Relaxed structures from a DFT study of these cases:
- an O vacancy near the interface of amorphous Al2O3 on amorphous In3GaZn2O8
- an O vacancy with added 2 H near the interface of amorphous Al2O3 on amorphous In3GaZn2O8

They can include metastable forms and reference structures, such as a clean host or a free molecule. Learned potentials proposed many of the starting structures, and made any amorphous part.

A periodic cell (Al52Ga10H2In30O157Zn20, charge +2), relaxed in r2SCAN:
271
Lattice="11 0 0 0 11 0 0 0 26.1985" pbc="T T T"
O 0.343 10.074 0.214
O 7.544 9.48 0.251
In 8.244 3.521 0.409
In 2.559 3.749 0.638
O 5.549 7.157 0.619
Zn 6.943 0.241 0.818
Zn 3.612 0.342 0.779
O 9.229 5.186 1.014
Ga 5.733 5.27 1.045
In 3.479 7.455 1.107
In 9.404 9.128 1.076
O 5.988 3.198 1.158
O 1.331 7.738 1.173
O 3.856 5.218 1.423
In 0.089 6.045 1.415
Zn 0.054 2.447 1.622
O 9.191 2.243 1.721
O 3.278 9.676 1.739
O 3.297 2.046 1.915
Zn 1.343 9.728 1.955
O 1.049 3.988 2.288
O 5.842 0.117 2.438
O 9.438 7.506 2.402
O 0.862 0.808 2.56
O 8.842 10.54 2.57
Zn 8.446 5.752 2.702
In 5.329 2.132 2.792
O 6.517 5.629 2.765
O 3.967 7.26 3.178
Zn 4.109 5.178 3.413
Ga 10.319 0.129 3.488
Ga 2.331 1.562 3.464
Zn 8.87 2.752 3.533
O 0.559 6.527 3.628
O 0.223 9.46 3.615
In 4.293 9.479 3.557
O 7.163 1.985 3.937
O 9.431 4.529 4.014
Ga 10.183 7.756 4.104
In 7.256 10.719 4.136
O 4.683 3.516 4.229
O 3.528 0.383 4.273
In 0.629 4.453 4.324
Zn 2.313 7.13 4.255
O 6.141 8.948 4.253
O 10.056 1.528 4.617
In 6.37 6.897 4.554
O 2.641 5.306 4.835
O 1.763 2.585 4.899
O 8.513 7.142 4.996
O 2.941 8.724 5.196
Zn 1.175 9.507 5.328
In 6.314 2.881 5.626
O 8.819 10.197 5.569
O 6.82 4.995 5.691
O 10.824 8.131 5.896
Zn 4.275 0.528 6.031
O 6.312 0.537 5.978
In 8.929 5.042 6.037
In 3.148 3.871 6.149
O 0.074 4.833 6.336
O 5.168 6.954 6.302
In 9.152 1.067 6.464
Zn 1.171 1.577 6.505
O 4.512 2.388 6.651
O 8.157 2.974 6.748
In 8.836 8.435 6.789
O 1.284 10.648 6.826
Zn 0.363 6.584 7.04
In 3.839 8.269 7.082
Zn 5.837 5.472 7.319
O 10.654 1.772 7.637
O 9.325 6.481 7.639
O 4.271 10.333 7.622
O 2.099 2.873 7.738
O 1.743 7.777 7.867
O 7.133 8.83 7.937
In 6.378 10.836 7.988
O 4.156 4.729 8.119
Ga 0.895 9.488 8.164
O 8.297 0.602 8.376
In 3.976 2.591 8.715
In 7.771 2.797 8.832
O 10.139 9.242 8.791
O 6.827 4.826 8.934
O 5.909 1.754 8.981
In 0.39 3.045 9.056
Zn 8.638 5.628 9.23
O 4.272 8.021 9.203
O 9.479 3.885 9.664
Zn 2.322 7.495 9.796
In 6.532 8.156 9.773
O 1.738 9.731 9.806
In 3.844 10.133 9.786
In 9.284 0.082 10.099
O 3.2 1.156 10.073
In 4.826 5.246 10.056
O 5.965 10.159 10.227
Ga 10.144 8.099 10.312
O 8.51 7.226 10.393
O 10.776 1.451 10.498
O 1.819 3.725 10.467
O 0.533 6.95 10.552
Zn 1.391 0.44 10.688
O 4.599 3.322 10.815
O 7.952 1.696 10.872
Zn 6.002 1.894 10.991
O 3.185 6.264 11.136
O 6.034 6.605 11.064
Ga 2.976 2.635 11.531
O 9.85 9.544 11.52
In 9.338 2.939 11.743
In 1.333 5.364 11.743
O 3.656 9.453 11.933
Zn 7.832 6.394 12.112
Zn 5.502 10.349 12.247
O 2.012 1.251 12.363
In 4.551 7.45 12.363
O 10.841 4.081 12.451
O 7.933 4.49 12.54
O 5.319 1.198 12.67
O 6.187 8.686 12.786
O 2.999 3.802 13.107
H 5.227 5.638 13.254
Ga 9.895 8.919 13.284
O 9.928 1.517 13.415
O 8.627 7.56 13.498
In 2.438 9.457 13.611
Ga 0.748 1.363 13.662
O 0.611 8.33 13.653
H 2.425 3.391 13.796
Zn 3.822 5.329 14.003
O 1.103 5.621 13.998
O 3.306 7.454 14.03
Al 0.049 4.235 14.177
Ga 6.035 1.445 14.304
Al 7.874 4.228 14.258
O 7.511 2.525 14.551
In 7.129 8.67 14.599
O 1.246 10.88 14.592
O 1.043 2.874 14.699
O 9.369 9.898 14.812
Al 0.818 7.078 14.906
O 6.513 10.702 14.863
O 9.511 4.597 14.955
In 9.088 1.08 15.297
O 7.241 5.565 15.301
O 3.076 9.392 15.67
O 10.255 7.251 15.781
O 4.038 5.759 15.913
Al 8.924 6.074 15.941
Al 3.624 7.655 15.906
O 5.633 7.678 15.906
O 5.255 1.584 16.022
O 1.919 6.891 16.242
Al 9.797 8.932 16.291
Al 1.825 10.501 16.285
O 2.954 3.514 16.386
Al 5.763 5.843 16.371
Al 1.262 2.66 16.536
Al 6.196 0.142 16.593
O 10.39 2.124 16.632
O 8.111 8.326 16.586
Al 2.359 5.182 16.709
O 7.938 0.37 16.931
O 2.03 1.121 16.883
O 0.285 9.703 16.945
Al 4.492 2.894 16.991
O 0.608 4.348 16.971
O 5.735 4.172 17.175
Al 9.825 3.636 17.411
O 5.494 9.782 17.41
O 8.88 5.186 17.468
Al 6.543 8.227 17.489
O 8.069 2.907 17.829
O 6.607 6.394 17.941
O 3.842 7.743 17.861
Al 7.267 4.468 18.086
O 2.594 10.242 18.2
Al 7.958 1.291 18.444
Al 4.08 9.385 18.383
O 4.177 2.042 18.48
O 2.525 5.313 18.462
Al 2.519 1.13 18.729
Al 0.828 9.634 18.692
O 1.415 2.606 18.781
Al 2.691 6.967 18.968
O 6.431 0.631 19.078
Al 1.115 4.396 19.15
O 10.206 3.527 19.198
O 1.321 8.018 19.18
O 6.828 8.538 19.235
O 10.147 9.124 19.294
O 9.344 0.937 19.452
O 0.031 5.778 19.462
O 0.807 0.241 19.554
Al 10.899 1.887 19.574
Al 7.205 6.806 19.703
O 7.499 4.772 19.846
Al 10.654 7.464 19.933
Al 5.052 1.566 19.98
Al 9.427 5.065 19.99
O 8.915 6.833 20.046
O 4.521 9.364 20.149
Al 6.363 9.973 20.305
Al 9.474 10.374 20.297
O 3.332 0.887 20.418
O 3.418 6.798 20.562
O 1.832 4.329 20.921
O 5.914 6.402 20.867
O 5.918 2.849 20.962
O 7.952 10.237 21.068
O 0.451 1.929 21.292
Al 6.114 4.651 21.329
Al 4.813 7.771 21.322
O 5.574 0.381 21.354
Al 0.955 0.213 21.491
O 2.059 9.832 21.547
Al 3.776 10.486 21.498
O 0.132 7.448 21.646
O 9.829 4.652 21.656
Al 2.934 5.519 21.666
O 10.407 10.431 21.76
O 6.165 8.8 21.954
Al 1.37 3.117 22.123
O 4.353 4.585 22.206
Al 6.502 1.686 22.311
Al 1.682 8.176 22.407
Al 0.098 5.778 22.556
O 3.613 8.303 22.593
O 8.162 2.296 22.695
Al 7.542 9.59 22.666
O 7.168 4.865 22.828
O 1.878 6.327 22.822
O 2.761 2.429 23.018
Al 8.797 4.092 22.985
O 3.979 10.933 23.295
O 1.016 0.438 23.441
O 0.635 4.072 23.355
Al 4.137 3.417 23.524
O 8.959 8.91 23.486
Al 10.431 10.008 23.454
O 7.004 0.093 23.562
O 5.577 2.398 23.689
O 9.806 5.892 23.8
Al 2.65 0.875 23.894
O 0.728 8.822 23.876
O 4.978 6.439 24.061
Al 6.526 5.766 24.236
Al 4.114 7.906 24.222
Al 8.54 1.52 24.274
Al 9.219 7.386 24.438
Al 5.398 10.801 24.363
O 9.825 0.334 24.584
O 9.326 3.359 24.61
O 5.359 9.096 24.823
O 7.523 7.117 24.852
Al 0.048 3.87 24.98
O 3.997 3.396 25.306
Al 0.525 0.619 25.373
O 2.79 8.04 25.357
O 2.342 0.623 25.569
Al 5.674 2.589 25.595
O 6.567 4.603 25.574
Al 0.999 8.411 25.636
O 7.447 1.786 25.662
O 5.176 0.767 25.84
O 10.243 7.772 25.817
Al 6.521 8.214 25.837
O 0.457 2.348 25.868
O 1.002 4.97 25.982

A periodic cell (Al52Ga10H2In30O157Zn20, charge +2), relaxed in r2SCAN:
271
Lattice="11 0 0 0 11 0 0 0 26.1985" pbc="T T T"
O 0.327 10.073 0.217
O 7.535 9.482 0.257
In 8.239 3.525 0.402
In 2.553 3.764 0.639
O 5.542 7.163 0.615
Zn 6.918 0.241 0.814
Zn 3.588 0.351 0.773
O 9.216 5.194 1.019
Ga 5.731 5.28 1.045
In 3.472 7.466 1.105
In 9.392 9.12 1.084
O 5.98 3.209 1.16
O 1.321 7.74 1.17
O 3.853 5.229 1.422
In 0.082 6.045 1.419
Zn 0.049 2.457 1.622
O 9.184 2.253 1.723
O 3.272 9.686 1.743
O 3.298 2.054 1.917
Zn 1.336 9.718 1.956
O 1.037 4.009 2.284
O 5.845 0.128 2.45
O 9.44 7.51 2.427
O 0.862 0.814 2.551
O 8.851 10.532 2.584
Zn 8.444 5.755 2.711
In 5.333 2.142 2.8
O 6.51 5.644 2.774
O 3.956 7.276 3.175
Zn 4.128 5.202 3.409
Ga 10.331 0.129 3.486
Ga 2.335 1.553 3.46
Zn 8.873 2.759 3.536
O 0.566 6.542 3.647
O 0.243 9.468 3.64
In 4.292 9.48 3.565
O 7.167 1.991 3.952
O 9.435 4.537 4.025
Ga 10.192 7.77 4.132
In 7.266 10.718 4.144
O 4.696 3.537 4.232
O 6.151 8.947 4.233
O 3.526 0.381 4.289
In 0.638 4.467 4.327
Zn 2.32 7.146 4.279
O 10.055 1.524 4.613
In 6.395 6.911 4.577
O 2.657 5.317 4.832
O 1.768 2.591 4.883
O 8.531 7.155 5.035
O 2.976 8.719 5.236
Zn 1.208 9.505 5.353
In 6.331 2.89 5.639
O 8.815 10.184 5.597
O 6.83 5.012 5.701
O 10.844 8.147 5.926
Zn 4.296 0.509 6.049
O 6.325 0.515 5.99
In 3.173 3.864 6.116
In 8.947 5.055 6.051
O 0.093 4.845 6.344
O 5.237 7.02 6.364
In 9.155 1.072 6.458
Zn 1.206 1.572 6.492
O 4.528 2.384 6.635
O 8.175 2.991 6.757
In 8.846 8.443 6.845
O 1.345 10.652 6.85
Zn 0.394 6.598 7.046
In 3.881 8.291 7.149
Zn 5.872 5.501 7.339
O 10.68 1.764 7.607
O 2.125 2.887 7.711
O 9.368 6.489 7.664
O 4.292 10.329 7.658
O 1.804 7.788 7.891
In 6.415 10.807 8.004
O 4.189 4.757 8.12
O 7.206 8.814 8.106
Ga 0.962 9.509 8.201
O 8.328 0.611 8.367
In 4.003 2.616 8.695
In 7.789 2.802 8.848
O 10.2 9.26 8.819
O 5.931 1.773 8.935
O 6.864 4.832 8.944
In 0.397 3.047 9.011
Zn 8.653 5.645 9.234
O 4.321 8.086 9.389
O 9.51 3.901 9.673
Zn 2.357 7.514 9.812
O 1.801 9.73 9.855
In 3.92 10.204 9.869
O 3.188 1.185 10.048
In 6.629 8.295 10.043
In 9.308 0.096 10.094
In 4.904 5.213 10.061
O 6.018 10.332 10.219
Ga 10.181 8.116 10.327
O 1.817 3.705 10.425
O 8.552 7.23 10.437
O 10.803 1.464 10.481
O 0.568 6.964 10.553
Zn 1.404 0.451 10.696
O 7.989 1.695 10.848
O 4.627 3.295 10.779
Zn 6.007 1.647 10.931
O 3.203 6.234 11.162
O 6.055 6.522 11.17
Ga 3.014 2.627 11.481
O 9.882 9.554 11.539
In 9.363 2.938 11.747
In 1.323 5.322 11.661
Zn 7.911 6.332 12.107
O 3.711 9.615 12.052
In 4.51 7.618 12.152
O 2.035 1.282 12.367
O 10.826 4.152 12.482
O 6.288 8.696 12.535
O 7.969 4.473 12.562
O 5.339 1.337 12.715
Zn 5.544 10.464 12.812
O 2.939 3.868 13.016
Ga 9.907 8.94 13.301
O 9.955 1.516 13.376
O 8.682 7.529 13.493
In 2.402 9.473 13.612
Ga 0.764 1.381 13.662
H 2.41 3.39 13.701
O 0.629 8.3 13.67
O 3.514 7.391 13.957
H 5.289 3.826 14.14
Zn 3.338 5.429 14.072
O 1.186 5.626 14.061
Ga 5.763 2.321 14.204
Al 0.062 4.27 14.21
Al 7.935 4.269 14.289
In 7.089 8.489 14.501
O 7.594 2.569 14.586
O 1.229 10.886 14.592
O 1.055 2.893 14.693
O 6.343 10.408 14.664
O 9.374 9.901 14.819
O 9.543 4.693 14.988
Al 0.787 7.083 14.961
In 9.039 1.099 15.234
O 7.232 5.612 15.28
O 3.049 9.347 15.625
O 10.274 7.264 15.834
O 5.206 1.591 15.88
O 4.03 5.742 15.896
Al 3.672 7.646 15.913
O 5.622 7.648 15.893
Al 8.873 6.168 16.019
O 1.959 6.898 16.223
Al 6.095 0.077 16.252
Al 9.781 8.943 16.296
Al 1.821 10.489 16.284
O 2.941 3.511 16.405
Al 5.75 5.798 16.366
Al 1.249 2.658 16.543
O 10.37 2.13 16.589
O 8.127 8.187 16.556
Al 2.354 5.173 16.743
O 7.793 0.354 16.785
O 2.026 1.115 16.864
O 0.281 9.701 16.938
Al 4.482 2.849 16.96
O 0.603 4.355 16.973
O 5.725 4.135 17.166
O 5.488 9.818 17.337
Al 9.79 3.62 17.395
O 8.837 5.164 17.481
Al 6.529 8.234 17.455
O 8.044 2.862 17.816
O 6.569 6.382 17.932
O 3.86 7.757 17.857
Al 7.242 4.418 18.098
O 2.595 10.226 18.165
Al 7.891 1.213 18.349
O 4.19 1.989 18.449
Al 4.111 9.411 18.366
O 2.514 5.325 18.481
Al 2.512 1.118 18.714
Al 0.823 9.62 18.681
O 1.399 2.597 18.752
Al 2.704 6.984 18.971
Al 1.093 4.39 19.145
O 6.445 0.59 19.156
O 10.182 3.509 19.181
O 1.312 8.005 19.165
O 6.813 8.549 19.2
O 9.326 0.878 19.338
O 10.134 9.106 19.268
O 0.002 5.765 19.446
O 0.808 0.231 19.527
Al 10.868 1.863 19.532
Al 7.178 6.808 19.676
O 7.474 4.751 19.846
Al 10.635 7.45 19.918
Al 5.05 1.544 19.977
Al 9.399 5.053 19.976
O 8.889 6.825 20.022
O 4.518 9.371 20.137
Al 6.361 9.992 20.295
Al 9.453 10.36 20.267
O 3.318 0.882 20.405
O 3.409 6.803 20.567
O 1.812 4.323 20.911
O 5.901 6.402 20.854
O 5.889 2.845 20.959
O 7.948 10.229 21.071
O 0.428 1.922 21.256
Al 6.097 4.649 21.322
Al 4.808 7.772 21.323
O 5.542 0.375 21.387
Al 0.945 0.209 21.464
O 2.047 9.827 21.532
Al 3.768 10.484 21.5
O 9.807 4.65 21.645
O 0.118 7.443 21.628
Al 2.917 5.514 21.66
O 10.397 10.427 21.728
O 6.159 8.796 21.95
Al 1.342 3.106 22.106
O 4.335 4.585 22.205
Al 6.479 1.69 22.307
Al 1.668 8.173 22.397
Al 0.079 5.776 22.545
O 3.602 8.311 22.587
O 8.141 2.295 22.69
Al 7.531 9.588 22.666
O 7.149 4.864 22.822
O 1.861 6.325 22.813
O 2.736 2.425 23.009
Al 8.778 4.088 22.978
O 0.612 4.065 23.341
O 3.952 10.928 23.305
O 0.991 0.434 23.421
Al 10.426 10.019 23.431
Al 4.115 3.411 23.519
O 8.954 8.916 23.479
O 6.998 0.094 23.571
O 5.557 2.394 23.69
O 9.794 5.899 23.791
Al 2.62 0.872 23.888
O 0.713 8.821 23.866
O 4.969 6.451 24.051
Al 6.513 5.771 24.23
Al 4.104 7.917 24.218
Al 8.509 1.506 24.267
Al 9.211 7.393 24.432
Al 5.38 10.811 24.361
O 9.809 0.334 24.573
O 9.307 3.364 24.604
O 7.513 7.123 24.844
O 5.349 9.105 24.821
Al 0.033 3.868 24.971
O 3.981 3.399 25.302
Al 0.497 0.618 25.377
O 2.778 8.048 25.354
O 2.314 0.625 25.563
Al 5.66 2.598 25.596
O 6.555 4.609 25.57
Al 0.984 8.414 25.63
O 7.431 1.79 25.664
O 5.16 0.772 25.843
O 10.23 7.772 25.818
Al 6.513 8.22 25.831
O 0.431 2.348 25.865
O 0.988 4.968 25.974

A periodic cell (Al52Ga10H2In30O157Zn20, charge +1, net moment 1 μB), relaxed in r2SCAN:
271
Lattice="11 0 0 0 11 0 0 0 26.1985" pbc="T T T"
O 7.554 9.49 0.239
O 0.352 10.079 0.202
In 8.232 3.539 0.416
In 2.56 3.749 0.639
O 5.539 7.166 0.59
Zn 3.624 0.345 0.783
Zn 6.974 0.256 0.828
O 9.239 5.201 0.989
Ga 5.729 5.281 1.033
O 5.992 3.204 1.148
In 3.474 7.464 1.096
In 9.409 9.126 1.078
O 1.328 7.743 1.157
O 3.856 5.226 1.407
In 0.102 6.04 1.425
Zn 0.046 2.445 1.629
O 9.181 2.254 1.714
O 3.277 9.678 1.729
O 3.296 2.05 1.908
Zn 1.343 9.731 1.956
O 1.042 3.996 2.273
O 5.846 0.132 2.419
O 9.439 7.51 2.401
O 0.857 0.806 2.553
O 8.844 10.55 2.553
O 6.53 5.639 2.732
Zn 8.46 5.751 2.692
In 5.33 2.139 2.788
O 3.951 7.264 3.16
Zn 4.109 5.194 3.404
Ga 10.316 0.121 3.496
Ga 2.333 1.552 3.459
Zn 8.864 2.749 3.536
O 0.556 6.527 3.618
O 0.225 9.457 3.614
In 4.284 9.468 3.559
O 7.158 1.981 3.939
O 9.432 4.53 4.001
Ga 10.181 7.755 4.113
In 7.254 10.717 4.134
O 4.688 3.533 4.21
O 6.154 8.94 4.19
O 3.535 0.378 4.264
In 0.628 4.449 4.319
Zn 2.308 7.133 4.265
In 6.393 6.9 4.533
O 10.046 1.527 4.61
O 2.634 5.303 4.807
O 1.76 2.583 4.88
O 8.523 7.143 5
O 2.945 8.722 5.201
Zn 1.177 9.501 5.338
In 6.309 2.884 5.623
O 8.827 10.185 5.558
O 6.829 4.998 5.657
O 10.832 8.123 5.899
Zn 4.284 0.5 6.033
O 6.318 0.506 5.985
In 8.933 5.035 6.037
In 3.147 3.877 6.132
O 0.075 4.83 6.328
O 5.177 6.975 6.267
In 9.132 1.062 6.459
Zn 1.18 1.571 6.496
O 4.506 2.369 6.613
O 8.142 2.98 6.75
In 8.837 8.433 6.814
O 1.279 10.644 6.835
Zn 0.362 6.575 7.052
In 3.845 8.253 7.102
Zn 5.861 5.503 7.281
O 10.645 1.794 7.591
O 9.332 6.469 7.646
O 4.269 10.314 7.636
O 2.097 2.876 7.714
O 1.751 7.768 7.872
O 4.158 4.732 8.033
O 7.144 8.8 7.992
In 6.385 10.803 8.007
Ga 0.886 9.477 8.169
O 8.29 0.612 8.378
In 3.98 2.593 8.669
In 7.748 2.797 8.837
O 10.13 9.215 8.792
O 6.803 4.864 8.92
O 5.889 1.745 8.986
In 0.354 3.053 9.02
Zn 8.629 5.628 9.234
O 4.31 7.979 9.235
O 9.448 3.883 9.671
Zn 2.28 7.507 9.803
O 1.744 9.706 9.811
In 3.85 10.148 9.8
In 6.531 8.14 9.863
O 3.138 1.172 10.022
In 4.811 5.315 9.955
In 9.222 0.075 10.135
O 5.967 10.162 10.246
Ga 10.115 8.088 10.323
O 1.75 3.76 10.418
O 8.481 7.199 10.437
O 10.746 1.439 10.474
O 0.508 6.949 10.583
Zn 1.337 0.401 10.69
O 4.553 3.368 10.756
O 7.922 1.714 10.887
Zn 5.967 1.936 11.001
O 3.172 6.276 11.112
O 5.984 6.527 11.215
Ga 2.888 2.609 11.397
O 9.834 9.528 11.54
In 9.342 2.924 11.752
In 1.326 5.374 11.78
O 3.652 9.54 11.93
Zn 7.833 6.363 12.164
O 2.003 1.273 12.342
H 3.765 4.457 12.339
In 4.456 7.53 12.311
Zn 5.547 10.394 12.295
O 10.851 4.045 12.475
O 7.935 4.465 12.601
O 5.327 1.228 12.679
O 3.037 4.041 12.825
O 6.177 8.681 12.76
Ga 9.901 8.909 13.299
O 9.967 1.505 13.423
O 8.628 7.55 13.547
In 2.465 9.526 13.641
Ga 0.788 1.429 13.679
O 0.63 8.388 13.695
O 1.046 5.66 13.992
O 3.357 7.578 14.004
Al 0.056 4.249 14.194
Ga 5.943 1.685 14.334
H 5.234 3.396 14.28
Al 7.904 4.2 14.318
O 7.594 2.496 14.636
Zn 3.778 4.092 14.605
In 7.116 8.711 14.576
O 1.294 10.949 14.627
O 1.066 2.915 14.744
O 9.368 9.89 14.833
O 6.518 10.761 14.793
Al 0.835 7.105 14.907
O 9.529 4.609 15.017
In 9.085 1.052 15.281
O 7.23 5.548 15.317
O 3.097 9.41 15.724
O 4.051 5.723 15.829
O 10.292 7.259 15.816
Al 3.656 7.644 15.83
O 5.642 7.668 15.899
Al 8.903 6.137 15.96
O 5.264 1.545 16.123
O 1.954 6.909 16.229
Al 9.814 8.931 16.304
Al 1.847 10.522 16.31
O 3.024 3.513 16.364
Al 5.751 5.833 16.365
Al 6.227 0.103 16.516
Al 1.222 2.642 16.552
O 8.133 8.251 16.575
O 10.388 2.126 16.651
Al 2.364 5.222 16.717
O 7.948 0.329 16.945
O 2.055 1.144 16.922
O 0.66 4.349 17.007
O 0.298 9.724 16.959
Al 4.544 2.855 17.086
O 5.722 4.176 17.227
Al 9.798 3.641 17.396
O 5.532 9.774 17.396
O 8.877 5.202 17.481
Al 6.554 8.21 17.482
O 8.054 2.905 17.826
O 6.604 6.387 17.947
O 3.874 7.729 17.855
Al 7.27 4.478 18.097
O 2.61 10.25 18.23
Al 4.1 9.382 18.349
Al 7.941 1.28 18.439
O 2.556 5.317 18.464
O 4.152 2.066 18.569
Al 0.844 9.638 18.702
Al 2.508 1.127 18.778
O 1.416 2.613 18.802
Al 2.719 6.978 18.967
O 6.43 0.631 19.122
Al 1.121 4.405 19.13
O 10.195 3.533 19.184
O 1.333 8.012 19.17
O 6.846 8.539 19.229
O 10.162 9.129 19.302
O 9.339 0.942 19.447
O 0.038 5.781 19.449
O 0.809 0.255 19.554
Al 10.886 1.9 19.575
Al 7.211 6.811 19.703
O 7.506 4.769 19.856
Al 10.663 7.464 19.924
Al 5.046 1.551 20.035
Al 9.434 5.067 19.979
O 8.923 6.834 20.039
O 4.532 9.363 20.133
Al 6.368 9.985 20.294
Al 9.478 10.383 20.296
O 3.311 0.872 20.474
O 3.426 6.804 20.568
O 1.831 4.344 20.92
O 5.919 6.399 20.861
O 5.927 2.841 20.985
O 7.957 10.24 21.066
O 0.444 1.942 21.293
Al 6.124 4.647 21.328
Al 4.829 7.772 21.315
O 5.569 0.368 21.383
Al 0.965 0.227 21.491
O 2.036 9.816 21.532
Al 3.768 10.441 21.521
O 9.84 4.655 21.646
O 0.135 7.444 21.638
Al 2.941 5.524 21.667
O 10.409 10.452 21.759
O 6.179 8.792 21.948
Al 1.369 3.129 22.119
O 4.358 4.584 22.201
Al 6.518 1.675 22.33
Al 1.676 8.182 22.399
Al 0.104 5.784 22.551
O 3.626 8.349 22.573
O 8.173 2.308 22.7
Al 7.542 9.598 22.663
O 7.173 4.876 22.825
O 1.89 6.343 22.822
O 2.758 2.445 23.019
Al 8.807 4.116 22.985
O 3.971 10.934 23.308
O 1.028 0.444 23.434
O 0.637 4.087 23.354
Al 4.143 3.419 23.522
O 8.962 8.924 23.479
Al 10.433 10.024 23.451
O 7.002 0.099 23.557
O 5.58 2.397 23.691
O 9.796 5.904 23.781
Al 2.655 0.893 23.898
O 0.725 8.829 23.865
O 4.979 6.464 24.012
Al 6.521 5.783 24.225
Al 4.118 7.93 24.208
Al 8.571 1.559 24.284
Al 9.217 7.398 24.429
Al 5.4 10.815 24.364
O 9.837 0.351 24.58
O 9.334 3.375 24.609
O 7.52 7.132 24.84
O 5.364 9.109 24.815
Al 0.056 3.879 24.985
O 4 3.403 25.3
O 2.79 8.052 25.338
Al 0.534 0.626 25.379
O 2.348 0.644 25.572
Al 5.675 2.591 25.594
O 6.56 4.62 25.561
Al 0.997 8.418 25.627
O 7.455 1.799 25.655
O 5.18 0.777 25.838
O 10.24 7.786 25.803
Al 6.525 8.23 25.832
O 0.456 2.356 25.867
O 1.014 4.982 25.973
